Relaxed structures: amorphous Ge15Se38Te37S10

A learned potential made each cell by melting and quenching, and DFT then relaxed it at 0 K.

A cell of the glass, with its volume free (15 Ge, 10 S, 38 Se and 37 Te atoms), relaxed in r2SCAN+rVV10:
100
Lattice="14.7429 0 0 0 14.7429 0 0 0 14.7429" pbc="T T T"
Ge 11.23 11.569 0.133
Te 3.281 12.639 0.146
Se 13.339 2.005 0.233
S 9.738 9.876 0.397
S 9.589 1.281 0.888
Se 7.71 13.066 1.029
Se 0.713 7.497 1.237
S 6.766 6.723 1.338
Ge 3.063 7.213 1.308
Te 4.454 3.535 1.446
Ge 11.38 2.478 1.492
S 10.773 4.639 1.52
Ge 6.037 8.837 1.54
S 11.327 12.827 2.024
S 3.885 9.125 2.11
Ge 9.519 14.144 2.114
Ge 14.151 1.48 2.416
Se 0.454 14.103 2.645
Te 4.626 0.279 2.91
Se 3.574 5.465 2.882
Ge 6.963 11.989 3.007
S 7.341 9.792 3.069
Se 4.658 12.492 3.298
Se 0.841 3.106 3.409
Se 7.251 3.674 3.542
Ge 7.111 6.079 3.458
Ge 0.335 8.022 3.501
Se 12.048 1.585 3.582
Te 13.359 11.174 3.745
Se 12.747 7.787 3.839
Se 0.969 10.22 4.208
Se 9.111 6.981 4.421
Se 8.97 14.652 4.37
Se 8.428 12.408 4.836
Se 5.5 7.151 4.857
Te 14.03 13.686 4.926
Se 1.17 6.491 5.137
Te 9.072 3.394 5.328
Se 12.466 4.68 5.359
Te 5.143 0.986 5.531
Te 0.724 1.85 5.647
Se 12.012 10.443 5.795
Ge 13.587 6.702 5.866
Ge 7.502 7.607 6.032
Ge 13.339 3.008 6.807
Se 3.377 14.352 6.759
S 8.027 9.625 6.859
Te 4.145 11.91 7.02
Se 11.475 1.548 7.084
Se 3.791 4.729 7.074
Te 11.863 12.57 7.31
Te 7.704 2.957 7.677
Se 4.366 8.467 7.723
Te 10.119 8.835 7.734
S 7.417 6.184 7.789
Te 1.767 8.15 7.845
Te 7.651 0.191 7.86
Se 13.455 7.782 7.911
Ge 5.162 6.295 8.245
Te 3.703 2.752 8.678
Te 14.282 11.88 8.652
Te 0.364 14.526 8.834
Te 6.041 11.63 8.914
Te 14.22 3.915 9.056
Te 11.985 0.287 9.361
Te 11.936 5.438 9.395
Te 9.199 14.373 10.089
Te 9.065 7.597 10.176
Te 1.822 9.759 10.185
Te 10.112 3.709 10.584
Se 6.755 8.375 10.735
Se 3.256 3.983 10.847
Te 5.245 6 10.809
Se 4.772 11.832 11.146
Se 6.33 2.079 11.243
Te 0.879 6.166 11.304
Se 10.406 9.445 11.394
Te 12.484 12.429 11.351
Te 1.065 0.448 11.768
Te 14.535 8.725 11.772
Se 6.432 12.992 12.367
Te 8.23 1.348 12.752
Se 11.376 3.408 12.783
Te 4.272 9.225 12.861
Se 14.549 4.673 13.001
Se 10.706 13.15 13.172
Te 5.348 3.485 13.28
Se 1.804 11.326 13.254
Te 14.493 13.077 13.296
Se 8.958 6.521 13.434
Te 4.624 14.57 13.421
Ge 10.403 8.427 13.564
Se 3.71 6.806 13.813
Ge 10.924 5.341 14.113
Se 12.406 7.248 14.104
Se 6.454 9.784 14.156
Te 1.899 1.109 14.498
S 7.367 2.956 14.474
Te 1.947 3.923 14.472
Se 13.354 10.704 14.638

A cell of the glass, with its volume free (15 Ge, 10 S, 38 Se and 37 Te atoms), relaxed in r2SCAN+rVV10:
100
Lattice="14.7736 0 0 0 14.7736 0 0 0 14.7736" pbc="T T T"
S 8.267 0.804 0.183
Se 9.576 5.04 0.177
Te 0.771 1.392 0.369
Te 2.13 4.671 0.374
Se 14.704 12.089 0.426
Ge 12.639 9.47 0.62
Se 7.778 11.715 0.735
Te 3.434 11.53 0.85
Te 3.351 1.105 1.283
S 11.899 7.555 1.461
Ge 8.465 13.832 1.593
Ge 11.757 0.707 1.752
Se 7.083 8.073 1.755
Se 6.724 4.114 1.924
Ge 8.225 5.969 1.928
Se 10.707 13.41 2.266
Se 14.027 0.631 2.57
Se 13.15 10.576 2.698
Se 10.722 2.475 2.974
Te 2.63 13.36 2.958
Te 13.507 4.886 3.06
Te 6.435 14.634 3.079
Te 4.632 4.581 3.285
Ge 13.014 8.239 3.32
Se 9.8 10.205 3.302
Se 0.244 6.943 3.379
S 9.613 6.013 3.694
Ge 7.886 8.918 3.87
Te 4.051 7.658 3.988
Te 1.258 10.975 4.034
Te 1.586 2.746 4.271
Te 5.276 11.823 4.336
Se 10.599 1.317 5.047
Se 8.27 6.945 5.171
Te 13.008 0.467 5.43
S 6.705 10.044 5.366
Ge 10.835 10.025 5.435
Se 12.839 4.582 5.49
Se 12.042 7.971 5.452
Te 3.394 10.037 5.479
Te 7.104 0.753 5.654
Ge 14.298 2.775 5.835
Te 5.567 3.594 5.818
Se 12.369 11.763 5.968
Te 3.114 1.442 6.185
Te 2.944 6.412 6.156
Se 1.329 14.275 6.744
Se 7.525 13.276 6.846
Se 5.177 5.824 7.181
Se 9.429 10.189 7.325
Te 0.178 9.459 7.886
Ge 10.914 11.969 7.883
S 0.101 2.904 7.979
Te 9.594 14.226 8.022
Se 7.042 2.413 8.297
Ge 0.288 0.739 8.452
Se 11.048 2.925 8.516
Se 5.446 10.663 8.642
Se 12.752 0.043 8.682
Se 13.182 6.159 8.714
S 4.451 14.638 8.892
Se 9.84 4.803 9.303
Te 0.831 5.614 9.275
Te 12.632 9.17 9.37
Te 5.271 8.303 9.492
Ge 5.248 1.855 9.641
Se 3.753 3.679 9.656
Se 2.035 12.088 9.725
Te 1.668 8.201 9.849
Te 8 7.951 9.982
Se 12.013 11.563 9.963
Te 7.213 11.897 10.216
Ge 2.887 14.213 10.422
S 1.181 0.894 10.483
Ge 11.703 5.643 10.562
Ge 11.373 2.262 10.769
S 12.573 0.377 10.898
Se 9.195 2.125 11.763
Te 1.053 11.062 11.84
Se 12.626 3.941 11.91
Te 7.705 9.871 11.945
Se 10.969 7.465 11.957
Te 5.877 1.173 12.134
Te 2.897 3.924 12.155
Se 9.921 13.158 12.426
Se 3.58 14.675 12.683
Te 8.834 6.289 12.8
Te 3.474 9.964 12.803
Te 2.954 7.131 13.147
Te 5.419 3.999 13.246
Se 14.42 6.939 13.269
Ge 9.835 0.514 13.387
Te 0.677 13.763 13.43
Te 12.28 12.48 13.527
Se 5.397 6.821 13.611
Se 11.9 1.401 14.271
Se 0 9.102 14.328
S 11.052 10.471 14.26
Te 5.644 12.638 14.427
S 14.589 5.289 14.707

A cell of the glass, with its volume free (15 Ge, 10 S, 38 Se and 37 Te atoms), relaxed in r2SCAN+rVV10:
100
Lattice="14.7531 0 0 0 14.7531 0 0 0 14.7531" pbc="T T T"
Se 13.602 8.024 0.126
Te 1.288 0.057 0.219
Te 14.08 2.768 0.378
Se 4.575 5.663 0.489
Ge 2.926 7.299 0.969
S 12.638 10.928 1.165
Te 10.396 7.075 1.255
Se 11.176 1.663 1.512
Te 8.268 4.287 1.704
Se 3.96 9.301 1.676
Se 5.65 0.633 1.9
Te 8.847 12.805 1.894
Ge 12.602 13.055 1.973
Te 8.615 1.581 2.071
Te 12.966 6.313 2.089
Te 1.67 10.389 2.141
Se 7.351 8.97 2.429
Se 0.017 13.841 2.518
Se 3.402 0.233 2.569
Se 4.745 4.591 2.675
Se 1.37 6.661 2.681
Ge 6.646 13.543 3.118
Se 4.99 11.887 3.292
Te 9.579 8.351 3.619
Ge 2.641 4.982 3.76
Se 1.24 3.06 4.015
Se 11.312 12.848 3.957
Te 12.412 4.042 4.224
Ge 6.384 10.205 4.217
Ge 3.056 1.614 4.515
Te 12.867 9.001 4.61
Se 1.659 10.937 4.611
Te 9.639 4.965 4.949
Se 5.015 2.837 5.17
S 6.935 14.432 5.162
S 5.048 8.784 5.272
Se 10.391 0.982 5.583
S 8.022 11.003 5.552
Te 13.337 13.103 5.642
Se 7.137 5.826 5.755
Te 0.584 8.956 5.841
Se 2.457 14.469 5.785
Se 2.958 5.973 5.925
Se 13.497 5.441 6.106
Se 11.51 10.124 6.473
Ge 6.869 12.671 6.541
Ge 9.791 2.999 6.668
Ge 12.234 0.343 6.921
Ge 3.924 4.072 6.926
S 13.941 1.787 7.061
S 4.802 11.945 7.095
Ge 5.167 9.729 7.294
S 7.82 2.682 7.639
Ge 13.125 3.762 7.736
Ge 7.204 4.844 7.844
Te 10.636 8.132 7.823
Ge 2.815 0.67 7.913
Te 0.825 12.178 7.896
Se 2.116 2.946 7.988
Se 5.191 0.694 8.183
Se 7.304 9.396 8.329
Se 3.339 8.769 8.426
S 11.035 3.545 8.459
Te 10.167 12.451 8.572
Se 7.806 13.409 8.595
S 5.132 4.691 8.688
Te 14.704 6.718 9.056
Se 11.586 14.458 9.137
Se 1.431 14.17 9.385
S 14.13 4.455 9.639
Se 8.5 5.862 9.554
Te 12.452 8.12 9.85
Te 2.744 10.851 9.945
Te 6.942 7.855 10.319
Ge 5.425 0.969 10.539
Se 7.626 1.785 10.931
Se 0.933 9.983 11.248
Te 3.375 2.432 11.275
Se 5.316 13.472 11.338
Se 14.696 1.809 11.635
Te 11.224 10.904 11.975
Te 5.031 9.981 12.078
Te 3.911 7.496 12.207
Te 8.861 12.372 12.285
Se 0.399 14.427 12.49
Te 9.526 7.748 12.795
Se 12.846 2.562 12.858
Te 13.548 6.425 12.913
Te 10.991 5.36 13.013
Te 7.914 1.271 13.471
Se 5.105 13.996 13.638
Te 7.674 4.155 13.706
Se 1.83 7.878 13.669
Te 13.24 11.615 13.677
Te 3.522 2.101 14.017
Se 7.535 7.052 14.147
Te 1.632 4.131 14.434
Te 7.805 11.209 14.525
Te 3.074 12.615 14.506
Te 11.704 14.448 14.72

A cell of the glass, with its volume free (15 Ge, 10 S, 38 Se and 37 Te atoms), relaxed in r2SCAN+rVV10:
100
Lattice="14.7349 0 0 0 14.7349 0 0 0 14.7349" pbc="T T T"
Te 9.688 3.902 0.483
S 13.401 10.661 0.7
Te 3.585 13.977 0.713
Se 1.71 10.328 0.871
Se 7.235 13.401 0.867
Te 11.759 5.563 1.009
Se 4.049 9.851 1.033
Te 6.12 4.929 1.293
Se 10.784 7.916 1.27
Te 11.223 13.037 1.69
Te 5.707 2.23 1.814
Te 0.511 4.987 1.88
Te 1.4 12.791 1.919
Se 2.711 3.872 2.213
Te 8.816 12.396 2.74
Te 11.658 0.901 2.843
Se 0.781 0.862 3.044
Te 8.303 5.284 2.962
Te 12.979 10.598 3.17
Se 9.211 1.359 3.336
Te 7.693 9.092 3.345
Se 13.998 8.277 3.516
Se 11.982 5.512 3.619
Te 4.141 5.672 3.614
Te 1.848 8.495 3.657
Te 13.702 3.635 3.811
Te 5.624 10.766 3.96
S 4.4 14.691 4.25
Ge 2.311 0.587 4.793
Te 6.989 6.884 4.901
Te 1.783 11.154 5.104
Se 8.743 0.152 5.337
Se 2.268 6.588 5.308
Te 13.686 14.617 5.285
S 6.336 2.987 5.71
Se 9.864 3.744 5.798
Ge 4.858 1.349 5.971
S 2.885 2.382 6.033
Te 9.606 11.049 5.962
Se 6.564 11.897 6.05
Te 12.372 10.547 6.434
Se 1.29 13.817 6.362
Ge 8.272 2.155 6.526
Se 10.386 7.362 6.833
Te 4.444 8.591 7.108
S 13.982 6.575 7.544
Se 12.315 14.591 7.517
Ge 9.562 5.271 7.572
Te 2.061 9.896 7.557
Se 14.353 2.855 7.659
Se 5.4 14.536 7.681
Te 6.271 10.322 8.144
Te 8.984 12.761 8.129
S 7.408 5.473 8.199
Ge 12.515 12.382 8.301
Ge 11.989 6.822 8.513
Ge 0.135 4.901 8.743
Se 2.477 5.391 8.69
Se 8.492 1.858 8.888
Se 11.04 4.821 9.363
S 14.424 11.919 9.386
Se 4.881 3.383 9.464
Ge 7.228 3.735 9.592
Te 4.375 0.931 9.732
Se 10.678 11.791 9.734
Ge 13.875 2.147 9.885
S 12.395 8.464 9.971
Se 4.196 12.05 10.319
Se 11.803 1.136 10.363
Se 8.624 8.011 10.356
Se 1.049 8.217 10.373
S 0.831 0.753 10.472
Ge 2.739 6.602 10.739
Se 4.992 7.466 10.75
Se 14.195 4.291 10.952
Ge 0.23 13.407 11
Te 6.217 13.408 11.212
Ge 10.732 8.294 11.419
Se 7.78 4.139 11.894
Ge 8.515 6.393 12.108
Te 2.276 12.161 12.09
Se 7.945 11.727 12.333
Te 9.506 13.679 12.257
Te 11.167 2.402 12.596
Se 2.513 5.164 12.623
S 10.713 6.379 12.591
Te 0.768 9.314 12.648
Se 13.324 13.165 12.728
Se 11.081 10.135 12.865
Ge 5.194 7.9 13.078
Se 4.951 10.25 13.647
Se 13.44 2.395 13.707
Se 13.945 7.377 13.666
Te 2.624 1.288 13.821
Te 5.41 1.563 13.884
Se 7.413 7.489 13.92
Te 3.339 6.727 14.484
Ge 12.36 8.922 14.477
Te 14.152 14.728 14.53
Te 8.671 0.42 14.553

A cell of the glass, with its volume free (15 Ge, 10 S, 38 Se and 37 Te atoms), relaxed in r2SCAN+rVV10:
100
Lattice="14.7523 0 0 0 14.7523 0 0 0 14.7523" pbc="T T T"
Se 7.386 7.891 0.063
Se 0.913 8.293 0.275
Te 11.635 7.129 0.715
Te 13.038 13.145 0.971
Se 3.73 6.028 1.265
Se 3.686 11.787 1.289
Se 4.263 1.079 1.526
Te 0.965 11.893 1.562
Te 13.962 1.019 1.838
Te 9.631 5.57 1.775
Te 9.913 11.031 1.846
Te 0.256 3.84 1.867
Se 10.71 13.453 2.048
Te 7.983 2.304 2.149
Te 5.084 8.683 2.668
Te 7.02 12.484 2.851
Te 4.336 13.626 2.913
Te 5.509 2.308 3.42
Te 13.894 5.772 3.423
Te 3.467 5.005 3.621
Se 8.939 7.345 3.553
Te 12.807 9.821 3.877
Te 11.483 3.871 3.99
Te 6.522 6.556 3.955
Se 9.344 2.208 4.338
Ge 14.491 0.505 4.354
Te 3.047 9.343 4.43
Se 0.746 13.062 4.508
Te 1.567 6.671 4.791
Te 10.691 11.214 4.928
Se 1.087 2.349 4.984
Te 8.081 13.853 4.994
S 12.589 0.258 5.52
Se 4.278 11.532 5.462
Te 7.423 3.719 5.907
Se 8.849 9.641 5.907
Te 14.472 9.262 6.039
Ge 2.508 12.935 6.131
Te 12.074 2.487 6.318
Se 12.051 7.063 6.398
S 3.611 0.077 6.618
Se 10.197 5.448 6.648
Ge 1.917 1.501 7.032
Te 7.016 13.018 7.371
Te 5.54 5.36 7.464
Se 6.93 7.454 7.934
S 1.621 11.892 7.91
Se 2.825 3.48 8.026
Te 8.534 10.783 8.137
Se 0.623 4.411 8.206
Se 0.207 0.654 8.43
Ge 8.985 6.349 8.466
Ge 12.137 7.878 8.591
Te 13.087 10.298 8.588
Te 2.132 8.116 8.738
Se 11.436 13.587 8.683
Se 10.406 0.903 9.153
Ge 1.407 13.585 9.32
S 10.076 7.988 9.546
S 5.515 2.149 9.774
Ge 6.216 4.309 9.846
Ge 0.731 6.193 9.809
Se 8.581 4.513 10.011
Te 5.383 10.574 9.97
S 3.487 13.981 10.027
Se 13.144 6.397 10.16
Se 7.078 0.744 10.445
Se 1.239 9.733 10.466
Ge 10.887 12.659 10.805
S 8.606 12.521 10.953
Se 13.348 2.494 11.089
Se 6.811 8.739 11.067
Se 11.97 10.61 11.096
Se 0.145 12.757 11.154
Ge 11.336 1.291 11.318
Se 4.95 5.553 11.458
Se 2.551 2.509 11.883
Te 3.241 10.692 11.941
Ge 3.028 0.213 11.973
Se 1.543 5.741 12
S 11.608 14.086 12.38
Se 9.912 2.756 12.569
Se 0.819 14.402 12.697
Ge 6.502 0.625 12.785
Te 10.851 7.228 12.761
Ge 4.36 3.715 12.898
Te 8.291 6.35 12.946
Ge 8.37 12.297 13.188
Ge 6.31 9.325 13.294
S 4.631 14.245 13.321
Se 3.959 8.853 13.535
Se 6.475 2.867 13.57
Te 13.733 3.228 13.587
Te 14.482 6.454 13.739
S 6.377 11.485 13.829
Se 10.119 10.958 13.947
Te 0.423 10.593 13.962
Se 8.179 14.458 14.183
Te 11.281 2.361 14.664
Se 2.895 4.199 14.712

A cell of the glass, with its volume free (15 Ge, 10 S, 38 Se and 37 Te atoms), relaxed in r2SCAN+rVV10:
100
Lattice="14.7264 0 0 0 14.7264 0 0 0 14.7264" pbc="T T T"
Te 11.707 6.111 0.14
Ge 11.572 1.964 0.153
Te 5.216 0.763 0.326
Te 4.399 5.225 0.314
Te 10.698 10.053 0.399
Se 0.876 14.524 0.432
Te 3.024 11.498 0.55
Se 6.141 7.042 0.893
Te 5.704 10.285 1.136
Se 12.848 11.201 1.357
Te 14.025 6.682 1.524
Se 11.407 3.773 1.611
Se 12.037 0.316 1.789
Te 6.988 2.665 1.829
Ge 14.316 0.868 2.118
Se 0.026 3.184 2.262
Se 8.004 9.384 2.347
Te 4.584 13.996 2.522
Se 6.477 12.312 2.595
Te 2.493 2.704 2.819
Se 8.567 0.779 2.919
Te 8.925 5.191 3.028
Te 3.176 8.901 3.074
Te 2.69 6.161 3.245
Te 10.552 7.397 3.759
Te 12.566 10.933 3.882
Se 5.771 3.209 3.998
Se 0.1 14.29 4.038
Te 13.016 6.3 4.126
Te 6.56 5.806 4.426
Se 7.06 8.8 4.455
Te 10.771 12.942 4.496
Te 0.868 9.256 4.694
Te 7.36 0.149 4.986
Se 12.125 2.16 5.158
Ge 12.71 14.567 5.165
Se 1.569 11.596 5.379
Te 2.067 2.023 5.483
Te 2.365 6.149 6.036
Te 9.016 9.249 6.069
S 5.201 11.467 6.269
Se 8.851 1.411 6.701
Te 3.735 3.844 6.712
S 8.468 11.466 6.947
Ge 3.161 11.296 7.125
S 13.751 4.608 7.308
Ge 12.87 2.566 7.377
Te 13.058 10.326 7.382
Se 13.1 13.92 7.433
Te 4.83 7.82 7.472
S 5.343 0.725 7.612
Se 14.558 0.964 7.938
Te 12.137 7.892 7.891
Ge 6.532 11.081 8.03
Se 2.886 9.278 8.336
Ge 7.248 1.587 8.432
S 9.708 5.72 8.359
Se 2.614 13.247 8.379
Se 11.174 2.284 9.024
Se 1.059 6.82 9.114
Se 6.486 8.987 9.094
S 6.908 3.703 9.158
Ge 4.698 14.02 9.226
Se 9.924 7.714 9.341
Ge 14.296 5.013 9.449
Te 10.229 12.572 9.506
Te 0.108 11.058 9.607
S 6.243 12.505 9.748
Ge 10.794 4.47 9.87
Se 0.663 3.072 10.26
Se 8.089 0.697 10.467
Se 3.798 4.896 10.792
Se 12.565 5.607 10.938
Te 10.331 10.399 11.047
Ge 7.714 2.945 11.101
Se 11.487 14.293 11.11
Se 4.278 0.532 11.165
Ge 1.073 7.841 11.303
Se 0.663 0.029 11.362
Se 13.987 9.453 11.38
Se 3.149 8.878 11.828
Se 9.649 4.054 11.911
Ge 1.836 4.273 11.949
Se 6.886 6.71 12.054
Te 1.459 12.549 12.274
Ge 5.319 5.032 12.587
Te 8.015 10.445 12.814
S 6.348 3.032 12.858
Se 0.63 6.111 12.911
Te 4.134 13.288 12.913
Te 12.47 13.083 12.99
Se 13.094 2.515 13.109
S 8.209 12.769 13.191
Ge 0.414 1.308 13.387
Se 11.715 8.496 13.457
S 2.152 2.795 13.594
Se 9.524 0.997 14.055
Te 8.132 6.24 14.315
Te 2.736 8.833 14.412
Te 10.147 13.185 14.702
